Relaxed structures: Fd-3m Si(111) on I-42d CuInS2(101)

8 cells of Si(111) on 3 of CuInS2(101), with [1-21] along [11-1]; the film is strained by +1.9% and −1.9% in the plane and +0.1% along its normal. The learned potential PET-MAD placed the film on the substrate, for up to three pairs of terminations. DFT then relaxed up to 6 Å on each side of the interface, with the rest of the substrate held and the rest of the film rigid, and the same atoms of each slab alone.

The interface (Cu30H8In30S60Si128), relaxed in r2SCAN+rVV10:
256
Lattice="-2.7485 6.1944 0 -13.7427 -6.1944 0 0 0 64" pbc="T T F"
S -12.278 -4.136 7.084
S -9.529 2.058 7.084
S -4.032 2.058 7.084
Cu -13.749 -5.532 7.721
Cu -11 0.662 7.721
Cu -5.503 0.662 7.721
Cu -13.433 -2.775 8.372
Cu -7.936 -2.775 8.372
Cu -5.187 3.42 8.372
S -12.501 -0.626 8.552
S -7.004 -0.626 8.552
S -1.507 -0.626 8.552
In -11.098 -4.754 9.132
In -8.35 1.441 9.132
In -2.853 1.441 9.132
S -15.016 -2.957 9.916
S -9.519 -2.957 9.916
S -6.77 3.237 9.916
In -10.993 -1.04 10.501
In -5.496 -1.04 10.501
In -2.747 5.154 10.501
S -12.349 -5.336 11.24
S -9.6 0.859 11.24
S -4.103 0.859 11.24
Cu -13.73 -3.565 11.723
Cu -8.233 -3.566 11.723
Cu -5.484 2.629 11.723
S -12.528 -1.709 12.334
S -7.031 -1.709 12.334
S -4.282 4.486 12.334
Cu -13.743 0.145 12.95
Cu -8.246 0.145 12.95
Cu -2.749 0.145 12.95
S -9.62 -4.267 13.423
S -6.871 1.927 13.423
S -1.374 1.927 13.423
In -10.994 -2.343 14.182
In -5.497 -2.343 14.182
In -2.749 3.852 14.182
S -14.957 -0.489 14.797
S -9.46 -0.489 14.797
S -3.963 -0.489 14.797
In -13.743 -4.83 15.413
In -10.994 1.364 15.413
In -5.497 1.364 15.413
S -12.368 -2.906 16.172
S -6.871 -2.906 16.172
S -4.123 3.289 16.172
Cu -13.743 -1.123 16.645
Cu -8.246 -1.123 16.645
Cu -2.748 -1.123 16.645
S -12.528 0.73 17.261
S -7.031 0.73 17.261
S -1.534 0.73 17.261
Cu -10.994 -3.611 17.876
Cu -8.246 2.584 17.876
Cu -2.749 2.584 17.876
S -15.117 -1.828 18.349
S -9.62 -1.828 18.349
S -4.123 -1.828 18.349
In -13.743 -6.098 19.108
In -10.994 0.097 19.108
In -5.497 0.096 19.108
S -12.209 -4.244 19.724
S -9.46 1.95 19.724
S -3.963 1.95 19.724
In -13.743 -2.391 20.34
In -8.246 -2.391 20.34
In -5.497 3.803 20.34
S -12.368 -0.467 21.098
S -6.871 -0.467 21.098
S -1.374 -0.467 21.098
Cu -10.994 -4.878 21.571
Cu -8.246 1.316 21.571
Cu -2.749 1.316 21.571
S -9.78 -3.025 22.187
S -7.031 3.17 22.187
S -1.534 3.17 22.187
Cu -10.994 -1.171 22.803
Cu -5.497 -1.171 22.803
Cu -2.749 5.023 22.803
S -15.117 0.611 23.275
S -9.62 0.611 23.275
S -4.123 0.611 23.275
In -13.743 -3.659 24.034
In -8.246 -3.659 24.034
In -5.497 2.536 24.034
S -12.209 -1.805 24.65
S -6.712 -1.805 24.65
S -3.963 4.389 24.65
In -13.743 0.048 25.266
In -8.246 0.048 25.266
In -2.749 0.048 25.266
S -9.642 -4.211 25.983
S -6.921 2.034 25.955
S -1.416 2.003 26.054
Cu -11.003 -2.436 26.533
Cu -5.479 -2.344 26.527
Cu -2.802 3.779 26.534
S -15.268 -0.614 27.13
S -9.712 -0.635 27.149
S -4.306 -0.45 27.128
Cu -13.416 -4.788 27.319
Cu -10.997 1.229 27.619
Cu -5.548 1.421 27.64
S -9.55 2.92 28.151
S -4.293 3.278 28.208
S -12.339 -3.121 28.292
In -7.955 -1.227 28.862
In -13.685 -1.188 29.015
In -2.951 -1.041 29.126
S -12.245 0.708 29.417
S -6.657 0.752 29.474
In -8.522 2.132 30.314
In -11.149 -3.899 30.381
S -1.821 0.808 30.494
In -3.595 2.699 30.511
S -15.553 -1.574 30.695
S -4.847 -1.637 30.66
S -9.343 -2.079 30.769
Si -11.797 -0.33 32.541
Si -1.764 0.521 32.741
Si -11.992 -4.101 32.823
Si -8.758 -2.53 32.84
Si -15.147 -1.728 32.844
Si -5.144 -1.085 32.774
Si -8.467 1.349 32.784
Si -4.843 2.815 32.793
Si -7.411 -0.707 33.418
Si -14.226 -3.828 33.463
Si -10.671 1.506 33.513
Si -13.83 0.055 33.603
Si -3.943 0.78 33.561
Si -7.073 3.063 33.58
Si -3.621 4.661 33.579
Si -10.917 -2.188 33.687
Si -7.41 -0.736 35.829
Si -14.278 -3.833 35.859
Si -13.962 0.039 35.932
Si -3.971 0.783 35.92
Si -10.548 1.599 35.867
Si -7.062 3.102 35.929
Si -3.642 4.699 35.931
Si -10.852 -2.289 35.988
Si -13.391 -5.864 36.702
Si -9.959 -4.34 36.722
Si -6.531 -2.787 36.666
Si -13.054 -2.002 36.702
Si -3.081 -1.256 36.703
Si -9.602 -0.435 36.675
Si -6.168 1.06 36.69
Si -2.723 2.633 36.671
Si -13.393 -5.878 39.046
Si -9.958 -4.33 39.046
Si -6.522 -2.781 39.046
Si -13.05 -2.007 39.046
Si -3.086 -1.232 39.046
Si -9.614 -0.458 39.046
Si -6.178 1.091 39.046
Si -2.743 2.639 39.046
Si -12.146 -4.053 39.83
Si -8.71 -2.505 39.83
Si -15.238 -1.73 39.83
Si -5.275 -0.956 39.83
Si -11.802 -0.182 39.83
Si -1.839 0.592 39.83
Si -8.367 1.367 39.83
Si -4.931 2.915 39.83
Si -12.134 -4.071 42.183
Si -8.698 -2.523 42.183
Si -15.226 -1.748 42.183
Si -5.262 -0.974 42.183
Si -11.79 -0.2 42.183
Si -1.827 0.574 42.183
Si -8.354 1.349 42.183
Si -4.919 2.897 42.183
Si -14.322 -3.795 42.967
Si -10.886 -2.247 42.967
Si -7.45 -0.698 42.967
Si -13.978 0.076 42.967
Si -4.015 0.851 42.967
Si -10.543 1.625 42.967
Si -7.107 3.173 42.967
Si -3.671 4.722 42.967
Si -14.31 -3.813 45.32
Si -10.874 -2.265 45.32
Si -7.438 -0.716 45.32
Si -13.966 0.058 45.32
Si -4.003 0.833 45.32
Si -10.53 1.607 45.32
Si -7.095 3.155 45.32
Si -3.659 4.704 45.32
Si -13.406 -5.86 46.104
Si -9.97 -4.311 46.104
Si -6.534 -2.763 46.104
Si -13.062 -1.988 46.104
Si -3.099 -1.214 46.104
Si -9.626 -0.44 46.104
Si -6.191 1.109 46.104
Si -2.755 2.657 46.104
Si -13.393 -5.878 48.458
Si -9.958 -4.33 48.458
Si -6.522 -2.781 48.458
Si -13.05 -2.007 48.458
Si -3.086 -1.232 48.458
Si -9.614 -0.458 48.458
Si -6.178 1.091 48.458
Si -2.743 2.639 48.458
Si -12.146 -4.053 49.242
Si -8.71 -2.505 49.242
Si -15.238 -1.73 49.242
Si -5.275 -0.956 49.242
Si -11.802 -0.182 49.242
Si -1.839 0.592 49.242
Si -8.367 1.367 49.242
Si -4.931 2.915 49.242
Si -12.159 -4.048 51.59
Si -8.723 -2.499 51.59
Si -15.251 -1.725 51.59
Si -5.287 -0.951 51.59
Si -11.815 -0.176 51.59
Si -1.852 0.598 51.59
Si -8.379 1.372 51.59
Si -4.944 2.921 51.59
Si -14.349 -3.769 52.369
Si -10.914 -2.22 52.369
Si -7.478 -0.672 52.369
Si -14.006 0.103 52.369
Si -4.042 0.877 52.369
Si -10.57 1.651 52.369
Si -7.134 3.2 52.369
Si -3.699 4.748 52.369
Si -14.352 -3.775 54.719
Si -10.917 -2.226 54.719
Si -7.481 -0.678 54.719
Si -14.009 0.097 54.719
Si -4.045 0.871 54.719
Si -10.573 1.645 54.719
Si -7.138 3.194 54.719
Si -3.702 4.742 54.719
Si -13.451 -5.818 55.472
Si -10.016 -4.269 55.472
Si -6.58 -2.721 55.472
Si -13.108 -1.947 55.472
Si -3.144 -1.172 55.472
Si -9.672 -0.398 55.472
Si -6.237 1.151 55.472
Si -2.801 2.699 55.472
H -13.46 -5.813 56.967
H -10.025 -4.265 56.967
H -6.589 -2.716 56.967
H -13.117 -1.942 56.967
H -3.153 -1.168 56.967
H -9.681 -0.393 56.967
H -6.246 1.155 56.967
H -2.81 2.704 56.967

The strained slab of Fd-3m Si(111) alone (H8Si128), relaxed in r2SCAN+rVV10:
136
Lattice="-2.7485 6.1944 0 -13.7427 -6.1944 0 0 0 38.4" pbc="T T F"
Si -12.086 -4.121 7.192
Si -8.65 -2.572 7.192
Si -15.178 -1.798 7.192
Si -5.215 -1.024 7.192
Si -11.743 -0.25 7.192
Si -1.779 0.525 7.192
Si -8.307 1.299 7.192
Si -4.871 2.848 7.192
Si -14.276 -3.841 7.803
Si -10.84 -2.292 7.803
Si -7.405 -0.744 7.803
Si -13.933 0.031 7.803
Si -3.969 0.805 7.803
Si -10.497 1.579 7.803
Si -7.061 3.128 7.803
Si -3.626 4.676 7.803
Si -14.304 -3.809 10.18
Si -10.868 -2.26 10.18
Si -7.432 -0.712 10.18
Si -13.96 0.063 10.18
Si -3.997 0.837 10.18
Si -10.525 1.611 10.18
Si -7.089 3.16 10.18
Si -3.653 4.708 10.18
Si -13.401 -5.854 10.952
Si -9.966 -4.305 10.952
Si -6.53 -2.756 10.952
Si -13.058 -1.982 10.952
Si -3.094 -1.208 10.952
Si -9.622 -0.434 10.952
Si -6.186 1.115 10.952
Si -2.751 2.664 10.952
Si -13.403 -5.858 13.313
Si -9.968 -4.309 13.313
Si -6.532 -2.76 13.313
Si -13.06 -1.986 13.313
Si -3.097 -1.212 13.313
Si -9.624 -0.437 13.313
Si -6.189 1.111 13.313
Si -2.753 2.66 13.313
Si -12.156 -4.033 14.097
Si -8.72 -2.484 14.097
Si -15.248 -1.71 14.097
Si -5.285 -0.936 14.097
Si -11.812 -0.161 14.097
Si -1.849 0.613 14.097
Si -8.377 1.387 14.097
Si -4.941 2.936 14.097
Si -12.144 -4.051 16.451
Si -8.708 -2.502 16.451
Si -15.236 -1.728 16.451
Si -5.272 -0.954 16.451
Si -11.8 -0.179 16.451
Si -1.837 0.595 16.451
Si -8.364 1.369 16.451
Si -4.929 2.918 16.451
Si -14.332 -3.775 17.234
Si -10.896 -2.226 17.234
Si -7.46 -0.677 17.234
Si -13.988 0.097 17.234
Si -4.025 0.871 17.234
Si -10.553 1.645 17.234
Si -7.117 3.194 17.234
Si -3.681 4.743 17.234
Si -14.32 -3.793 19.588
Si -10.884 -2.244 19.588
Si -7.448 -0.696 19.588
Si -13.976 0.079 19.588
Si -4.013 0.853 19.588
Si -10.54 1.627 19.588
Si -7.105 3.176 19.588
Si -3.669 4.724 19.588
Si -13.416 -5.839 20.372
Si -9.98 -4.291 20.372
Si -6.544 -2.742 20.372
Si -13.072 -1.968 20.372
Si -3.109 -1.194 20.372
Si -9.636 -0.419 20.372
Si -6.201 1.129 20.372
Si -2.765 2.678 20.372
Si -13.403 -5.858 22.725
Si -9.968 -4.309 22.725
Si -6.532 -2.76 22.725
Si -13.06 -1.986 22.725
Si -3.097 -1.212 22.725
Si -9.624 -0.437 22.725
Si -6.189 1.111 22.725
Si -2.753 2.66 22.725
Si -12.156 -4.033 23.509
Si -8.72 -2.484 23.509
Si -15.248 -1.71 23.509
Si -5.285 -0.936 23.509
Si -11.812 -0.161 23.509
Si -1.849 0.613 23.509
Si -8.377 1.387 23.509
Si -4.941 2.936 23.509
Si -12.169 -4.027 25.857
Si -8.733 -2.479 25.857
Si -15.261 -1.704 25.857
Si -5.297 -0.93 25.857
Si -11.825 -0.156 25.857
Si -1.862 0.618 25.857
Si -8.389 1.393 25.857
Si -4.954 2.941 25.857
Si -14.36 -3.748 26.637
Si -10.924 -2.2 26.637
Si -7.488 -0.651 26.637
Si -14.016 0.123 26.637
Si -4.052 0.897 26.637
Si -10.58 1.672 26.637
Si -7.145 3.22 26.637
Si -3.709 4.769 26.637
Si -14.363 -3.754 28.986
Si -10.927 -2.206 28.986
Si -7.491 -0.657 28.986
Si -14.019 0.117 28.986
Si -4.056 0.892 28.986
Si -10.583 1.666 28.986
Si -7.148 3.214 28.986
Si -3.712 4.763 28.986
Si -13.462 -5.798 29.739
Si -10.026 -4.249 29.739
Si -6.59 -2.7 29.739
Si -13.118 -1.926 29.739
Si -3.155 -1.152 29.739
Si -9.682 -0.378 29.739
Si -6.247 1.171 29.739
Si -2.811 2.72 29.739
H -13.471 -5.793 31.234
H -10.035 -4.244 31.234
H -6.599 -2.696 31.234
H -13.127 -1.921 31.234
H -3.163 -1.147 31.234
H -9.691 -0.373 31.234
H -6.256 1.176 31.234
H -2.82 2.724 31.234

The interface (Cu30H8In30S60Si128), relaxed in r2SCAN+rVV10:
256
Lattice="-2.7485 6.1944 0 -13.7427 -6.1944 0 0 0 64" pbc="T T F"
S -12.39 -0.529 7.221
S -6.893 -0.529 7.221
S -1.396 -0.528 7.221
S -14.881 -2.906 8.422
S -9.383 -2.906 8.422
S -6.635 3.288 8.422
In -13.353 1.217 8.506
In -7.856 1.217 8.506
In -2.358 1.217 8.506
In -10.977 -1.175 9.087
In -5.48 -1.175 9.087
In -2.731 5.019 9.087
S -12.477 -5.368 10.004
S -9.729 0.827 10.004
S -4.232 0.827 10.004
Cu -13.845 -3.522 10.362
Cu -8.348 -3.522 10.362
Cu -5.6 2.672 10.362
S -12.506 -1.733 11.006
S -7.009 -1.733 11.006
S -4.26 4.461 11.006
Cu -13.725 0.115 11.608
Cu -8.227 0.115 11.608
Cu -2.73 0.115 11.608
S -9.634 -4.272 12.117
S -6.885 1.922 12.117
S -1.388 1.922 12.117
In -10.994 -2.343 12.866
In -5.497 -2.343 12.866
In -2.749 3.852 12.866
S -14.957 -0.489 13.481
S -9.46 -0.489 13.481
S -3.963 -0.489 13.481
In -13.743 -4.83 14.097
In -10.994 1.364 14.097
In -5.497 1.364 14.097
S -12.368 -2.906 14.856
S -6.871 -2.906 14.856
S -4.123 3.289 14.856
Cu -13.743 -1.123 15.329
Cu -8.246 -1.123 15.329
Cu -2.748 -1.123 15.329
S -12.528 0.73 15.944
S -7.031 0.73 15.944
S -1.534 0.73 15.944
Cu -10.994 -3.611 16.56
Cu -8.246 2.584 16.56
Cu -2.749 2.584 16.56
S -15.117 -1.828 17.033
S -9.62 -1.828 17.033
S -4.123 -1.828 17.033
In -13.743 -6.098 17.792
In -10.994 0.097 17.792
In -5.497 0.096 17.792
S -12.209 -4.244 18.408
S -9.46 1.95 18.408
S -3.963 1.95 18.408
In -13.743 -2.391 19.023
In -8.246 -2.391 19.023
In -5.497 3.803 19.023
S -12.368 -0.467 19.782
S -6.871 -0.467 19.782
S -1.374 -0.467 19.782
Cu -10.994 -4.878 20.255
Cu -8.246 1.316 20.255
Cu -2.749 1.316 20.255
S -9.78 -3.025 20.871
S -7.031 3.17 20.871
S -1.534 3.17 20.871
Cu -10.994 -1.171 21.487
Cu -5.497 -1.171 21.487
Cu -2.749 5.023 21.487
S -15.117 0.611 21.959
S -9.62 0.611 21.959
S -4.123 0.611 21.959
In -13.743 -3.659 22.718
In -8.246 -3.659 22.718
In -5.497 2.536 22.718
S -12.209 -1.805 23.334
S -6.712 -1.805 23.334
S -3.963 4.389 23.334
In -13.743 0.048 23.95
In -8.246 0.048 23.95
In -2.749 0.048 23.95
S -9.62 -4.222 24.709
S -6.871 1.973 24.709
S -1.374 1.973 24.709
Cu -10.994 -2.439 25.181
Cu -5.497 -2.439 25.181
Cu -2.749 3.755 25.181
S -15.277 -0.586 25.797
S -9.78 -0.586 25.797
S -4.282 -0.586 25.797
Cu -13.685 -4.88 26.392
Cu -11.011 1.254 26.445
Cu -5.478 1.282 26.431
S -9.577 2.99 26.911
S -4.081 3.043 26.904
S -12.307 -3.137 26.962
In -2.653 -1.169 27.537
In -8.268 -1.303 27.612
In -13.776 -1.247 27.662
S -6.703 0.51 28.24
S -1.282 0.785 28.194
S -12.19 0.566 28.311
In -8.088 2.46 28.863
In -10.963 -3.781 29.003
In -2.813 2.565 29.037
S -4.131 -1.639 29.441
S -15.324 -1.518 29.628
S -9.5 -1.882 29.691
Cu -5.95 -0.46 30.225
Cu -11.312 -0.379 30.234
Cu -0.699 0.142 30.342
S -4.809 2.056 30.468
S -12.852 -4.197 30.616
S -9.57 1.521 30.637
Cu -5.131 4.501 30.912
Cu -7.531 -2.354 30.981
Cu -13.584 -1.863 31.084
Si -5.704 -1.255 32.404
Si -12.033 -0.538 32.416
Si -1.916 0.158 32.365
Si -5.053 2.533 32.61
Si -8.724 1.167 32.669
Si -12.373 -4.405 32.76
Si -8.955 -2.783 32.811
Si -15.367 -2.087 32.782
Si -6.151 4.651 33.175
Si -6.468 0.782 33.309
Si -12.895 1.477 33.319
Si -2.845 2.195 33.303
Si -9.913 -0.743 33.401
Si -13.176 -2.325 33.514
Si -16.36 -0.08 33.459
Si -6.779 -3.005 33.552
Si -6.054 4.649 35.602
Si -9.842 -0.728 35.749
Si -6.411 0.818 35.693
Si -12.916 1.56 35.698
Si -2.922 2.298 35.684
Si -13.242 -2.3 35.846
Si -16.345 -0.012 35.792
Si -9.471 3.154 35.862
Si -14.503 -4.151 36.533
Si -11.039 -2.588 36.53
Si -7.65 -0.99 36.535
Si -14.154 -0.252 36.543
Si -4.205 0.49 36.475
Si -10.742 1.308 36.535
Si -7.263 2.857 36.527
Si -3.874 4.345 36.481
Si -14.5 -4.134 38.876
Si -11.064 -2.586 38.876
Si -7.629 -1.037 38.876
Si -14.156 -0.263 38.876
Si -4.193 0.512 38.876
Si -10.721 1.286 38.876
Si -7.285 2.834 38.876
Si -3.849 4.383 38.876
Si -12.312 -4.41 39.66
Si -8.876 -2.862 39.66
Si -15.404 -2.088 39.66
Si -5.441 -1.313 39.66
Si -11.968 -0.539 39.66
Si -2.005 0.235 39.66
Si -8.533 1.01 39.66
Si -5.097 2.558 39.66
Si -12.324 -4.392 42.014
Si -8.888 -2.844 42.014
Si -15.416 -2.069 42.014
Si -5.453 -1.295 42.014
Si -11.98 -0.521 42.014
Si -2.017 0.253 42.014
Si -8.545 1.028 42.014
Si -5.109 2.576 42.014
Si -13.228 -2.346 42.797
Si -9.792 -0.797 42.797
Si -16.32 -0.023 42.797
Si -6.357 0.751 42.797
Si -12.884 1.526 42.797
Si -2.921 2.3 42.797
Si -9.449 3.074 42.797
Si -6.013 4.623 42.797
Si -13.24 -2.328 45.151
Si -9.805 -0.779 45.151
Si -16.332 -0.005 45.151
Si -6.369 0.77 45.151
Si -12.897 1.544 45.151
Si -2.933 2.318 45.151
Si -9.461 3.092 45.151
Si -6.025 4.641 45.151
Si -14.488 -4.152 45.935
Si -11.052 -2.604 45.935
Si -7.616 -1.055 45.935
Si -14.144 -0.281 45.935
Si -4.181 0.493 45.935
Si -10.709 1.268 45.935
Si -7.273 2.816 45.935
Si -3.837 4.365 45.935
Si -14.5 -4.134 48.288
Si -11.064 -2.586 48.288
Si -7.629 -1.037 48.288
Si -14.156 -0.263 48.288
Si -4.193 0.512 48.288
Si -10.721 1.286 48.288
Si -7.285 2.834 48.288
Si -3.849 4.383 48.288
Si -12.312 -4.41 49.072
Si -8.876 -2.862 49.072
Si -15.404 -2.088 49.072
Si -5.441 -1.313 49.072
Si -11.968 -0.539 49.072
Si -2.005 0.235 49.072
Si -8.533 1.01 49.072
Si -5.097 2.558 49.072
Si -12.299 -4.416 51.42
Si -8.863 -2.867 51.42
Si -15.391 -2.093 51.42
Si -5.428 -1.319 51.42
Si -11.955 -0.544 51.42
Si -1.992 0.23 51.42
Si -8.52 1.004 51.42
Si -5.084 2.553 51.42
Si -13.2 -2.372 52.2
Si -9.765 -0.823 52.2
Si -16.293 -0.049 52.2
Si -6.329 0.725 52.2
Si -12.857 1.499 52.2
Si -2.893 2.274 52.2
Si -9.421 3.048 52.2
Si -5.986 4.597 52.2
Si -13.197 -2.366 54.549
Si -9.762 -0.818 54.549
Si -16.289 -0.043 54.549
Si -6.326 0.731 54.549
Si -12.854 1.505 54.549
Si -2.89 2.28 54.549
Si -9.418 3.054 54.549
Si -5.982 4.603 54.549
Si -14.442 -4.194 55.303
Si -11.006 -2.646 55.303
Si -7.571 -1.097 55.303
Si -14.098 -0.323 55.303
Si -4.135 0.452 55.303
Si -10.663 1.226 55.303
Si -7.227 2.774 55.303
Si -3.791 4.323 55.303
H -14.433 -4.199 56.797
H -10.997 -2.65 56.797
H -7.562 -1.102 56.797
H -14.089 -0.327 56.797
H -4.126 0.447 56.797
H -10.654 1.221 56.797
H -7.218 2.77 56.797
H -3.782 4.318 56.797
